LuSbI6 (C2)

The starting structure is a guess, made by putting other elements into another crystal's structure, and relaxing or resizing it with learned potentials.

Our DFT code relaxed the cell in r2SCAN+D3(BJ), with our DFT code's soft PAW datasets, plane waves to 500 eV, Gaussian smearing of 0.02 eV. A copy was also relaxed with the hybrid HSE06+D3(BJ) (our DFT code) and rVV10 (our DFT code).

Computing times, on virtual CPUs of a shared AMD EPYC server
Method | k-points | One run
r2SCAN+D3(BJ) (our DFT code) | 4×4×4 | 1.7 min on 1 CPU
r2SCAN+D3(BJ) (GPAW) | 4×4×4 | not given
rVV10 (our DFT code) | 4×4×4 | 60 s on 1 CPU
TM (VASP) | 4×4×4 | not given
TPSS (VASP) | 4×4×4 | not given
RS-DDH (VASP) | 2×2×2 | not given
HSE06+D3(BJ) (our DFT code) | 2×2×2 | 53 s on 1 CPU
One run is the wall time to compute the 8-atom cell from scratch, at fixed geometry with those k-points, plus any analysis of its bands, orbitals and charges, which differs between methods. One run of RS-DDH (VASP) leaves out the run for its permittivity. Semilocal runs correct the energies, forces and stresses of HSE06+D3(BJ) (our DFT code) for a coarse k-mesh, and a single run's time leaves them out.

Spin-orbit coupling is left out of the properties listed below, though the crystal holds I and Sb. The formation energy's elemental references include the I2 molecule. HSE06+D3(BJ) (our DFT code): In tests on layered crystals, this functional made a layer's own lattice about 1% too small, and put the layers about 3% too close. The HSE06+D3(BJ) k-mesh is coarse, which can put its gap about 0.05 eV off.

The crystal is monoclinic (C2). Its primitive cell in POSCAR format:
LuSbI6
1.0
-7.4512 -0.0008 0.0016
3.7243 -6.4537 0.0016
1.2315 2.1328 6.9698
Sb I Lu
1 6 1
Direct
0.6665 0.3335 0
0.0741 0.4014 0.2516
0.5986 0.9259 0.7484
0.2468 0.2409 0.753
0.7591 0.7532 0.247
0.4091 0.088 0.2475
0.912 0.5909 0.7525
0.9998 0.0002 0

Property | Method and value
Band gap (eV) | r2SCAN+D3(BJ) gives 2.65, HSE06+D3(BJ) gives 2.93, rVV10 gives 2.19
Formation energy (eV/atom) | r2SCAN+D3(BJ) gives −1.239, HSE06+D3(BJ) gives −1.299, rVV10 gives −1.213
Volume per atom (Å³) | r2SCAN+D3(BJ) gives 41.90, HSE06+D3(BJ) gives 39.03, rVV10 gives 41.48
Bulk modulus (GPa) | HSE06+D3(BJ) gives 15, rVV10 gives 14

In r2SCAN+D3(BJ) the gap is indirect; the valence edge is mainly I p; the conduction edge is mainly Sb p and I p.

At 0 K, r2SCAN+D3(BJ) finds no imaginary vibration at the zone centre.